Relaxed structures from a DFT study of Hf on Ge's site at the intrinsic stacking fault on (111) in Ge (Fd-3m)

They can include metastable forms, forms that only their symmetry keeps from distorting, and reference structures, such as a clean host or a free molecule. Many lattices were held, and may come from another functional. Learned potentials proposed many of the starting structures, and made any amorphous part.

A periodic cell with the fault and a point defect at one site (191 Ge and 1 Hf atoms), relaxed in r2SCAN:
192
Lattice="12.0491 -6.9566 0 0 13.9131 0 0 0 26.2725" pbc="T T T"
Ge 6.019 -3.475 2.431
Ge 10.041 -3.478 2.435
Ge 0 0 2.439
Ge 4.017 0.001 2.435
Ge 8.033 0 2.44
Ge 2.009 3.478 2.435
Ge 6.031 3.482 2.431
Ge 10.041 3.478 2.435
Ge 0 6.949 2.43
Ge 4.017 6.957 2.44
Ge 8.033 6.957 2.435
Ge 2.008 10.434 2.435
Ge 8.027 -4.633 3.242
Ge 4.024 2.323 3.242
Ge 0.001 9.268 3.242
Ge 2.01 -1.16 3.255
Ge 6.024 -1.158 3.257
Ge 10.042 -1.161 3.256
Ge 0.001 2.321 3.254
Ge 8.035 2.32 3.257
Ge 2.009 5.796 3.256
Ge 6.027 5.798 3.257
Ge 10.04 5.797 3.255
Ge 4.016 9.277 3.257
Ge 8.02 -4.631 5.696
Ge 2.009 -1.16 5.713
Ge 6.022 -1.158 5.716
Ge 10.04 -1.163 5.716
Ge 0 2.32 5.712
Ge 4.029 2.326 5.696
Ge 8.035 2.32 5.716
Ge 2.008 5.794 5.716
Ge 6.027 5.798 5.716
Ge 10.04 5.796 5.713
Ge 0 9.26 5.696
Ge 4.013 9.276 5.716
Ge 10.024 -5.787 6.506
Ge 4.015 -2.318 6.539
Ge 8.03 -2.318 6.531
Ge 2.025 1.169 6.505
Ge 6.027 1.162 6.531
Ge 10.042 1.156 6.531
Ge 0 4.636 6.538
Ge 4.02 4.638 6.531
Ge 8.035 4.639 6.539
Ge 2.007 8.113 6.531
Ge 6.023 8.119 6.532
Ge 0 11.575 6.505
Ge 8.028 -2.321 8.989
Ge 12.048 -2.321 8.998
Ge 2.023 1.168 8.955
Ge 6.024 1.161 8.989
Ge 10.041 1.156 8.989
Ge 4.018 4.636 8.989
Ge 8.033 4.638 8.998
Ge 12.048 4.617 8.955
Ge 2.005 8.113 8.989
Ge 6.022 8.117 8.99
Ge 10.022 8.125 8.955
Ge 4.014 11.594 8.998
Ge 12.047 6.956 9.709
Ge 10.035 -3.479 9.814
Ge 4.017 0.005 9.813
Ge 8.032 -0.001 9.81
Ge 2.013 3.476 9.813
Ge 6.025 3.478 9.818
Ge 10.044 3.473 9.814
Ge -0.001 6.954 9.818
Ge 4.015 6.956 9.81
Ge 8.03 6.961 9.814
Ge 2.004 10.43 9.814
Ge 6.022 10.435 9.819
Ge 6.02 -3.476 12.295
Ge 10.01 -3.44 12.293
Hf 0.002 0.001 12.311
Ge 4.064 0.005 12.292
Ge 8.033 0 12.282
Ge 10.023 3.434 12.292
Ge 2.037 3.516 12.292
Ge 6.028 3.479 12.295
Ge 0.001 6.951 12.295
Ge 4.017 6.956 12.282
Ge 7.986 6.962 12.293
Ge 2.026 10.389 12.293
Ge 8.009 -2.294 13.123
Ge 12.048 -2.324 13.122
Ge 10.032 1.128 13.122
Ge 6.056 1.166 13.122
Ge 8.035 4.638 13.122
Ge 4.039 4.661 13.122
Ge 2.019 8.083 13.123
Ge 5.993 8.123 13.122
Ge 4.012 11.595 13.122
Ge 9.917 -5.726 13.171
Ge 2.134 1.232 13.172
Ge 0 11.451 13.171
Ge 10.005 -5.776 15.628
Ge 4.016 -2.319 15.601
Ge 8.029 -2.315 15.599
Ge 2.045 1.18 15.628
Ge 6.031 1.16 15.599
Ge 10.04 1.153 15.598
Ge 0.001 4.636 15.6
Ge 4.021 4.641 15.599
Ge 8.034 4.638 15.601
Ge 2.011 8.11 15.599
Ge 6.019 8.117 15.599
Ge 0 11.552 15.628
Ge 6.025 -3.478 16.423
Ge 10.039 -3.462 16.439
Ge 0.001 0 16.386
Ge 4.034 -0.005 16.439
Ge 8.034 0 16.425
Ge 2.013 3.495 16.439
Ge 6.027 3.478 16.423
Ge 10.03 3.467 16.439
Ge 0.001 6.955 16.423
Ge 4.018 6.956 16.425
Ge 8.018 6.951 16.44
Ge 2.022 10.423 16.439
Ge 6.026 -3.479 18.881
Ge 10.041 -3.472 18.891
Ge 0.001 -0.001 18.854
Ge 4.024 -0.004 18.891
Ge 8.033 -0.001 18.882
Ge 2.009 3.485 18.891
Ge 6.025 3.477 18.881
Ge 10.035 3.474 18.891
Ge 0.001 6.956 18.881
Ge 4.017 6.956 18.882
Ge 8.027 6.952 18.891
Ge 2.015 10.43 18.891
Ge 8.033 -4.638 19.7
Ge 2.006 -1.158 19.693
Ge 6.031 -1.163 19.706
Ge 10.042 -1.154 19.705
Ge 0.001 2.314 19.692
Ge 4.018 2.318 19.7
Ge 8.029 2.316 19.705
Ge 2.009 5.803 19.705
Ge 6.021 5.793 19.706
Ge 10.046 5.799 19.692
Ge 0.001 9.274 19.7
Ge 4.022 9.272 19.705
Ge 8.034 -4.638 22.159
Ge 2.007 -1.159 22.152
Ge 6.028 -1.161 22.162
Ge 10.042 -1.157 22.162
Ge 0.001 2.316 22.152
Ge 4.017 2.318 22.159
Ge 8.031 2.317 22.162
Ge 2.009 5.799 22.162
Ge 6.023 5.795 22.162
Ge 10.044 5.798 22.152
Ge 0.001 9.275 22.159
Ge 4.02 9.274 22.162
Ge 10.043 -5.798 22.974
Ge 4.016 -2.318 22.972
Ge 8.036 -2.32 22.979
Ge 2.009 1.159 22.974
Ge 6.025 1.158 22.979
Ge 10.042 1.161 22.979
Ge 0.002 4.635 22.971
Ge 4.016 4.637 22.979
Ge 8.036 4.639 22.971
Ge 2.01 8.117 22.979
Ge 6.027 8.115 22.979
Ge 0.002 11.595 22.974
Ge 10.042 -5.797 25.433
Ge 4.015 -2.318 25.429
Ge 8.034 -2.319 25.436
Ge 2.009 1.159 25.432
Ge 6.025 1.159 25.436
Ge 10.041 1.159 25.435
Ge 0.001 4.635 25.428
Ge 4.017 4.638 25.436
Ge 8.036 4.639 25.429
Ge 2.009 8.116 25.436
Ge 6.025 8.116 25.436
Ge 0.001 11.595 25.433
Ge 6.022 -3.476 26.248
Ge 2.009 3.478 26.25
Ge 6.029 3.481 26.247
Ge 10.042 3.479 26.25
Ge 0.001 6.953 26.247
Ge 10.043 -3.478 26.25
Ge 0.001 0 26.253
Ge 4.017 0 26.25
Ge 8.034 0 26.254
Ge 4.018 6.957 26.254
Ge 8.035 6.956 26.25
Ge 2.01 10.436 26.25

A periodic cell with the fault and a point defect at one site (191 Ge and 1 Hf atoms), relaxed in r2SCAN:
192
Lattice="12.0491 -6.9566 0 0 13.9131 0 0 0 26.2725" pbc="T T T"
Ge 6.015 -3.472 2.423
Ge 10.041 -3.479 2.433
Ge 0 0 2.439
Ge 4.017 0 2.433
Ge 8.033 0 2.436
Ge 2.009 3.478 2.433
Ge 6.035 3.484 2.423
Ge 10.042 3.478 2.433
Ge 0 6.945 2.423
Ge 4.016 6.956 2.436
Ge 8.033 6.957 2.433
Ge 2.008 10.434 2.433
Ge 8.021 -4.63 3.231
Ge 4.03 2.326 3.23
Ge 0.001 9.261 3.231
Ge 2.01 -1.16 3.256
Ge 6.024 -1.158 3.253
Ge 10.041 -1.161 3.253
Ge 0.001 2.32 3.256
Ge 8.036 2.319 3.254
Ge 2.01 5.795 3.253
Ge 6.027 5.799 3.254
Ge 10.041 5.797 3.256
Ge 4.015 9.276 3.253
Ge 8.011 -4.625 5.681
Ge 2.01 -1.161 5.715
Ge 6.023 -1.158 5.714
Ge 10.041 -1.162 5.714
Ge 0 2.32 5.715
Ge 4.038 2.331 5.68
Ge 8.035 2.319 5.714
Ge 2.009 5.795 5.714
Ge 6.026 5.798 5.714
Ge 10.039 5.796 5.715
Ge 0 9.25 5.681
Ge 4.015 9.276 5.714
Ge 10.011 -5.78 6.496
Ge 4.017 -2.319 6.536
Ge 8.031 -2.317 6.531
Ge 2.039 1.177 6.496
Ge 6.028 1.161 6.531
Ge 10.041 1.157 6.532
Ge 0 4.638 6.536
Ge 4.02 4.639 6.531
Ge 8.033 4.637 6.536
Ge 2.009 8.113 6.531
Ge 6.023 8.117 6.532
Ge 0 11.559 6.496
Ge 9.932 -5.734 8.941
Ge 2.118 1.222 8.941
Ge 0 11.468 8.941
Ge 4.013 -2.318 8.995
Ge 8.011 -2.298 8.991
Ge 10.036 1.131 8.992
Ge 6.052 1.168 8.991
Ge -0.001 4.633 8.995
Ge 8.035 4.638 8.995
Ge 4.038 4.657 8.991
Ge 2.016 8.086 8.991
Ge 5.998 8.125 8.991
Ge 6.02 -3.475 9.82
Ge 10.012 -3.446 9.816
Hf 0.001 0 9.845
Ge 4.058 0.008 9.816
Ge 8.033 0 9.821
Ge 10.027 3.439 9.816
Ge 2.036 3.51 9.816
Ge 6.029 3.48 9.821
Ge 0.001 6.95 9.82
Ge 4.017 6.956 9.821
Ge 7.992 6.964 9.816
Ge 2.023 10.393 9.816
Ge 6.024 -3.478 12.297
Ge 10.037 -3.479 12.296
Ge 4.018 0.005 12.296
Ge 8.033 0 12.295
Ge 2.014 3.477 12.296
Ge 6.026 3.479 12.297
Ge 10.045 3.474 12.296
Ge 0 6.955 12.297
Ge 4.016 6.956 12.295
Ge 8.032 6.961 12.296
Ge 2.005 10.431 12.296
Ge 0 0 12.431
Ge 4.014 -2.319 13.119
Ge 8.031 -2.319 13.124
Ge 6.025 1.159 13.124
Ge 10.04 1.157 13.124
Ge -0.001 4.635 13.119
Ge 4.017 4.638 13.124
Ge 8.034 4.638 13.119
Ge 2.008 8.114 13.124
Ge 6.022 8.115 13.124
Ge 10.017 -5.785 13.168
Ge 2.03 1.171 13.167
Ge -0.001 11.568 13.167
Ge 10.024 -5.787 15.635
Ge 4.015 -2.318 15.599
Ge 8.031 -2.318 15.601
Ge 2.026 1.169 15.634
Ge 6.027 1.16 15.601
Ge 10.041 1.157 15.601
Ge 0 4.635 15.599
Ge 4.019 4.639 15.601
Ge 8.035 4.639 15.599
Ge 2.009 8.113 15.601
Ge 6.022 8.117 15.601
Ge 0 11.574 15.635
Ge 6.024 -3.477 16.422
Ge 10.04 -3.467 16.436
Ge 0.001 0 16.419
Ge 4.028 -0.003 16.436
Ge 8.034 0 16.424
Ge 2.011 3.489 16.436
Ge 6.027 3.479 16.422
Ge 10.034 3.472 16.436
Ge 0.001 6.955 16.421
Ge 4.018 6.957 16.424
Ge 8.024 6.953 16.436
Ge 2.018 10.428 16.436
Ge 6.025 -3.479 18.88
Ge 10.042 -3.473 18.889
Ge 0 0 18.874
Ge 4.021 -0.004 18.889
Ge 8.033 0 18.88
Ge 2.007 3.484 18.889
Ge 6.024 3.478 18.879
Ge 10.035 3.476 18.889
Ge 0 6.957 18.879
Ge 4.016 6.956 18.88
Ge 8.028 6.953 18.889
Ge 2.014 10.432 18.889
Ge 8.033 -4.638 19.698
Ge 2.007 -1.159 19.697
Ge 6.029 -1.162 19.702
Ge 10.042 -1.155 19.702
Ge 0.001 2.317 19.697
Ge 4.017 2.319 19.698
Ge 8.029 2.317 19.703
Ge 2.009 5.802 19.702
Ge 6.021 5.795 19.703
Ge 10.043 5.798 19.697
Ge 0.001 9.276 19.698
Ge 4.021 9.273 19.702
Ge 8.033 -4.638 22.157
Ge 2.007 -1.159 22.155
Ge 6.027 -1.161 22.159
Ge 10.041 -1.157 22.159
Ge 0 2.317 22.155
Ge 4.016 2.319 22.156
Ge 8.031 2.317 22.159
Ge 2.009 5.799 22.159
Ge 6.023 5.796 22.159
Ge 10.042 5.798 22.154
Ge 0 9.275 22.157
Ge 4.019 9.274 22.159
Ge 10.042 -5.797 22.974
Ge 4.016 -2.318 22.97
Ge 8.035 -2.319 22.976
Ge 2.009 1.16 22.974
Ge 6.024 1.159 22.976
Ge 10.041 1.161 22.976
Ge 0.001 4.636 22.97
Ge 4.016 4.637 22.976
Ge 8.035 4.639 22.97
Ge 2.009 8.118 22.976
Ge 6.026 8.115 22.976
Ge 0.001 11.595 22.974
Ge 10.041 -5.797 25.432
Ge 4.014 -2.317 25.425
Ge 8.033 -2.319 25.433
Ge 2.008 1.159 25.432
Ge 6.025 1.159 25.433
Ge 10.041 1.159 25.433
Ge 0 4.634 25.425
Ge 4.017 4.638 25.433
Ge 8.036 4.639 25.425
Ge 2.008 8.116 25.433
Ge 6.025 8.116 25.433
Ge 0 11.594 25.432
Ge 6.02 -3.475 26.242
Ge 10.042 -3.478 26.248
Ge 4.017 -0.001 26.248
Ge 2.008 3.478 26.248
Ge 6.03 3.481 26.241
Ge 10.041 3.479 26.248
Ge 0.001 6.951 26.241
Ge 8.034 6.956 26.248
Ge 2.009 10.436 26.248
Ge 0.001 0 26.252
Ge 8.034 0 26.25
Ge 4.017 6.957 26.25

A periodic cell with the fault and a point defect at one site (191 Ge and 1 Hf atoms), relaxed in r2SCAN:
192
Lattice="12.0491 -6.9566 0 0 13.9131 0 0 0 26.2725" pbc="T T T"
Ge 10.027 -3.471 2.419
Ge 4.014 0 2.436
Ge 8.028 0.002 2.436
Ge 12.045 -0.001 2.436
Ge 2.005 3.48 2.435
Ge 6.032 3.486 2.419
Ge 10.039 3.479 2.436
Ge 4.013 6.956 2.436
Ge 8.03 6.958 2.436
Ge 12.045 6.956 2.437
Ge 2.005 10.423 2.419
Ge 6.02 10.436 2.436
Ge 12.031 -4.628 3.232
Ge 4.029 2.329 3.231
Ge 2.006 12.737 3.232
Ge 8.029 -4.635 3.253
Ge 6.022 -1.159 3.257
Ge 10.036 -1.159 3.253
Ge 8.031 2.321 3.253
Ge 12.047 2.318 3.252
Ge 2.005 5.799 3.257
Ge 6.024 5.798 3.253
Ge 10.037 5.797 3.257
Ge 4.012 9.275 3.253
Ge 12.034 -4.631 5.684
Ge 6.025 -1.161 5.717
Ge 10.039 -1.161 5.713
Ge 4.027 2.326 5.683
Ge 8.029 2.318 5.713
Ge 12.046 2.319 5.713
Ge 2.006 5.799 5.717
Ge 6.021 5.796 5.713
Ge 10.036 5.795 5.717
Ge 4.013 9.276 5.713
Ge 8.031 9.275 5.713
Ge 2.005 12.738 5.684
Ge 2.006 1.159 6.438
Ge 4.016 -2.319 6.533
Ge 8.034 -2.321 6.536
Ge 12.048 -2.318 6.534
Ge 6.023 1.159 6.533
Ge 10.039 1.159 6.528
Ge 4.014 4.638 6.533
Ge 8.028 4.636 6.536
Ge 12.046 4.637 6.533
Ge 2.006 8.119 6.536
Ge 6.022 8.116 6.528
Ge 10.038 8.115 6.533
Ge 8.038 -2.323 8.995
Ge 12.027 -2.271 8.995
Ge 6.076 1.154 8.995
Ge 10.04 1.158 8.984
Ge 8.028 4.634 8.995
Ge 12.018 4.594 8.995
Ge 4.038 4.684 8.995
Ge 2.008 8.121 8.995
Ge 6.024 8.115 8.984
Ge 9.989 8.11 8.995
Ge 4.048 11.55 8.995
Hf 2.009 1.159 9.058
Ge 10.045 -3.481 9.82
Ge 8.066 -0.01 9.819
Ge 12.038 0.033 9.82
Ge 6.023 3.476 9.821
Ge 10.017 3.452 9.819
Ge 7.999 6.947 9.819
Ge 4.026 6.989 9.819
Ge 2.009 10.437 9.82
Ge 6.049 10.407 9.82
Ge 4.152 -0.08 9.866
Ge 2.008 3.634 9.866
Ge 11.913 6.877 9.865
Ge 6.031 -3.483 12.296
Ge 10.043 -3.479 12.298
Ge 4.055 -0.022 12.323
Ge 8.041 -0.002 12.295
Ge 2.011 3.519 12.323
Ge 6.028 3.478 12.299
Ge 10.04 3.474 12.295
Ge 12.016 6.935 12.322
Ge 0.001 6.961 12.296
Ge 4.021 6.961 12.295
Ge 8.03 6.954 12.296
Ge 2.011 10.434 12.298
Ge 8.035 -2.32 13.125
Ge 12.038 -2.31 13.139
Ge 2.01 1.158 13.084
Ge 6.042 1.164 13.14
Ge 10.043 1.158 13.126
Ge 4.031 4.647 13.14
Ge 8.035 4.637 13.125
Ge 2.01 8.114 13.125
Ge 6.027 8.115 13.126
Ge 10.027 8.121 13.139
Ge -0.001 11.576 13.139
Ge 4.021 11.576 13.139
Ge 10.039 -5.794 15.611
Ge 8.036 -2.319 15.601
Ge 12.047 -2.316 15.611
Ge 2.012 1.159 15.572
Ge 6.034 1.162 15.611
Ge 10.044 1.159 15.601
Ge 4.025 4.641 15.611
Ge 8.038 4.638 15.601
Ge 2.012 8.115 15.601
Ge 6.028 8.115 15.601
Ge 0.003 11.587 15.611
Ge 4.021 11.587 15.611
Ge 6.032 -3.481 16.427
Ge 10.042 -3.476 16.431
Ge 0.008 0.002 16.414
Ge 4.017 0.002 16.414
Ge 8.04 -0.001 16.427
Ge 2.013 3.474 16.414
Ge 6.033 3.481 16.43
Ge 10.043 3.476 16.427
Ge 0.003 6.96 16.427
Ge 4.021 6.96 16.427
Ge 8.034 6.956 16.427
Ge 2.013 10.431 16.431
Ge 6.028 -3.479 18.882
Ge 10.042 -3.478 18.885
Ge 0.004 0.002 18.872
Ge 4.016 0.001 18.871
Ge 8.037 -0.001 18.882
Ge 2.01 3.476 18.872
Ge 6.027 3.479 18.884
Ge 10.042 3.478 18.882
Ge 0.002 6.959 18.882
Ge 4.019 6.959 18.882
Ge 8.033 6.956 18.882
Ge 2.01 10.434 18.885
Ge 8.035 -4.638 19.7
Ge 2.011 -1.157 19.695
Ge 6.025 -1.157 19.692
Ge 10.045 -1.158 19.7
Ge 0.004 2.319 19.695
Ge 4.018 2.319 19.695
Ge 8.036 2.318 19.7
Ge 2.011 5.795 19.692
Ge 6.026 5.798 19.7
Ge 10.046 5.799 19.692
Ge 0.002 9.276 19.7
Ge 4.02 9.277 19.7
Ge 6.022 -1.157 22.15
Ge 2.008 5.795 22.15
Ge 8.032 -4.637 22.157
Ge 2.008 -1.157 22.154
Ge 10.041 -1.158 22.157
Ge 0.001 2.319 22.154
Ge 4.015 2.319 22.154
Ge 8.033 2.32 22.157
Ge 6.024 5.799 22.157
Ge 10.044 5.8 22.15
Ge -0.001 9.276 22.157
Ge 4.017 9.276 22.157
Ge 10.042 -5.796 22.972
Ge 4.017 -2.316 22.972
Ge 8.03 -2.315 22.968
Ge 2.009 1.161 22.975
Ge 6.024 1.161 22.972
Ge 10.041 1.161 22.976
Ge 0.001 4.639 22.972
Ge 4.016 4.638 22.972
Ge 8.037 4.641 22.968
Ge 2.009 8.114 22.968
Ge 6.025 8.117 22.976
Ge 0.001 11.597 22.972
Ge 10.039 -5.796 25.43
Ge 4.014 -2.318 25.429
Ge 8.025 -2.315 25.425
Ge 12.047 -2.318 25.429
Ge 2.006 1.16 25.433
Ge 6.022 1.161 25.429
Ge 10.039 1.161 25.434
Ge 4.014 4.639 25.429
Ge 8.036 4.642 25.424
Ge 12.047 4.639 25.43
Ge 2.006 8.111 25.425
Ge 6.022 8.117 25.434
Ge 6.022 -3.476 26.25
Ge 10.033 -3.473 26.237
Ge 4.015 0.001 26.25
Ge 8.03 0.002 26.249
Ge 12.047 0 26.25
Ge 2.006 3.481 26.25
Ge 6.029 3.483 26.237
Ge 10.04 3.48 26.249
Ge 4.014 6.957 26.249
Ge 8.032 6.958 26.249
Ge 2.006 10.43 26.237
Ge 12.046 -6.956 26.251

A periodic cell with the fault and a point defect at one site (191 Ge and 1 Hf atoms), relaxed in r2SCAN:
192
Lattice="12.0491 -6.9566 0 0 13.9131 0 0 0 26.2725" pbc="T T T"
Ge 6.029 -3.481 2.439
Ge 10.024 -3.436 2.442
Hf 0.001 0.001 2.436
Ge 4.06 -0.005 2.442
Ge 8.032 0.001 2.434
Ge 10.014 3.444 2.442
Ge 2.025 3.519 2.442
Ge 6.021 3.477 2.438
Ge 0 6.963 2.439
Ge 4.016 6.957 2.434
Ge 7.989 6.951 2.442
Ge 2.036 10.4 2.442
Ge 8.036 -4.638 3.262
Ge 2.124 -1.226 3.311
Ge 6.052 -1.167 3.261
Ge 10.033 -1.13 3.262
Ge 4.015 2.319 3.262
Ge 8.012 2.299 3.262
Ge 0 2.453 3.311
Ge 9.926 5.731 3.311
Ge 2.015 5.826 3.261
Ge 5.997 5.79 3.262
Ge 0 9.279 3.261
Ge 4.038 9.255 3.262
Ge 8.032 -4.636 5.721
Ge 6.027 -1.16 5.723
Ge 10.04 -1.156 5.724
Ge 4.017 2.32 5.722
Ge 8.03 2.318 5.723
Ge 2.009 5.801 5.723
Ge 6.022 5.797 5.724
Ge 0 9.275 5.721
Ge 4.019 9.274 5.724
Ge 2.037 -1.175 5.758
Ge 0 2.353 5.758
Ge 10.011 5.781 5.758
Ge 10.04 -5.795 6.54
Ge 8.035 -2.318 6.542
Ge 2.01 1.162 6.54
Ge 6.024 1.159 6.542
Ge 10.04 1.162 6.542
Ge 4.015 4.639 6.542
Ge 2.009 8.119 6.542
Ge 6.026 8.116 6.542
Ge 0 11.594 6.54
Ge 4.038 -2.33 6.572
Ge 8.012 4.627 6.573
Ge 0 4.664 6.572
Ge 10.039 -5.796 8.997
Ge 4.027 -2.325 9.02
Ge 8.033 -2.318 9
Ge 2.008 1.161 8.997
Ge 6.023 1.158 9
Ge 10.039 1.162 9
Ge 4.014 4.638 8.999
Ge 8.019 4.631 9.02
Ge 12.048 4.638 8.997
Ge -0.001 4.652 9.02
Ge 2.008 8.118 9
Ge 6.024 8.115 9
Ge 6.034 -3.483 9.833
Ge 10.041 -3.476 9.822
Ge 0 0.001 9.819
Ge 4.016 0.001 9.823
Ge 8.033 0.001 9.821
Ge 2.008 3.48 9.822
Ge 6.014 3.474 9.833
Ge 10.04 3.479 9.822
Ge 0 6.969 9.833
Ge 4.016 6.958 9.821
Ge 8.032 6.957 9.822
Ge 2.008 10.436 9.823
Ge 6.029 -3.479 12.304
Ge 10.041 -3.477 12.297
Ge 0 0.002 12.295
Ge 4.017 0.003 12.297
Ge 8.033 0.002 12.296
Ge 2.009 3.48 12.297
Ge 6.021 3.478 12.304
Ge 10.042 3.48 12.297
Ge 0 6.964 12.304
Ge 4.017 6.958 12.296
Ge 8.033 6.959 12.297
Ge 2.008 10.436 12.297
Ge 10.041 -5.796 13.122
Ge 4.016 -2.318 13.118
Ge 8.034 -2.316 13.125
Ge 2.007 1.16 13.122
Ge 6.024 1.158 13.125
Ge 10.038 1.162 13.125
Ge -0.001 4.639 13.118
Ge 4.014 4.64 13.125
Ge 8.032 4.639 13.118
Ge 2.01 8.118 13.125
Ge 6.024 8.115 13.125
Ge -0.001 11.596 13.122
Ge 10.041 -5.796 15.597
Ge 4.015 -2.316 15.592
Ge 8.033 -2.316 15.598
Ge 2.008 1.161 15.597
Ge 6.025 1.16 15.598
Ge 10.04 1.161 15.598
Ge 0 4.637 15.592
Ge 4.016 4.64 15.598
Ge 8.035 4.64 15.592
Ge 2.009 8.117 15.598
Ge 6.024 8.117 15.598
Ge 0 11.596 15.597
Ge 6.022 -3.475 16.413
Ge 10.043 -3.476 16.417
Ge 0.001 0.002 16.419
Ge 4.017 0.001 16.417
Ge 8.033 0.002 16.421
Ge 2.008 3.481 16.417
Ge 6.029 3.482 16.413
Ge 10.041 3.481 16.417
Ge 0.001 6.955 16.413
Ge 4.017 6.958 16.421
Ge 8.034 6.958 16.417
Ge 2.01 10.437 16.417
Ge 6.018 -3.474 18.867
Ge 10.04 -3.477 18.872
Ge 0 0.001 18.876
Ge 4.017 0.001 18.872
Ge 8.032 0.001 18.876
Ge 2.008 3.48 18.872
Ge 6.03 3.483 18.866
Ge 10.04 3.478 18.872
Ge 0 6.95 18.867
Ge 4.016 6.957 18.876
Ge 8.032 6.957 18.872
Ge 2.008 10.435 18.872
Ge 8.026 -4.632 19.677
Ge 2.01 -1.159 19.69
Ge 6.024 -1.158 19.692
Ge 10.041 -1.159 19.692
Ge 0 2.321 19.69
Ge 4.024 2.324 19.676
Ge 8.034 2.32 19.692
Ge 2.009 5.797 19.692
Ge 6.026 5.799 19.692
Ge 10.04 5.798 19.69
Ge 0 9.268 19.677
Ge 4.016 9.277 19.692
Ge 8.018 -4.629 22.131
Ge 2.01 -1.16 22.148
Ge 0 2.322 22.148
Ge 4.031 2.328 22.13
Ge 10.039 5.796 22.148
Ge 0 9.259 22.13
Ge 6.023 -1.158 22.151
Ge 10.04 -1.161 22.151
Ge 8.034 2.319 22.151
Ge 2.009 5.796 22.151
Ge 6.026 5.799 22.151
Ge 4.014 9.276 22.151
Ge 10.023 -5.786 22.938
Ge 2.027 1.171 22.936
Ge 0 11.573 22.937
Ge 4.017 -2.318 22.971
Ge 8.031 -2.317 22.968
Ge 6.027 1.162 22.968
Ge 10.042 1.158 22.968
Ge 0.001 4.639 22.971
Ge 4.019 4.639 22.968
Ge 8.033 4.638 22.971
Ge 2.008 8.114 22.968
Ge 6.023 8.118 22.968
Ge 10.02 -5.785 25.387
Ge 4.018 -2.32 25.431
Ge 8.033 -2.32 25.429
Ge 2.028 1.171 25.385
Ge 6.022 1.159 25.429
Ge 10.041 1.161 25.429
Ge 0 4.64 25.431
Ge 4.015 4.636 25.429
Ge 8.031 4.637 25.43
Ge 2.007 8.117 25.429
Ge 6.025 8.116 25.429
Ge 0 11.571 25.387
Ge 0 0 26.103
Ge 10.043 -3.476 26.249
Ge 4.017 -0.001 26.249
Ge 8.033 0 26.246
Ge 2.007 3.479 26.249
Ge 10.039 3.479 26.249
Ge 4.016 6.957 26.246
Ge 8.032 6.955 26.249
Ge 2.011 10.436 26.249
Ge 6.027 -3.479 26.251
Ge 6.024 3.478 26.251
Ge 0 6.959 26.251
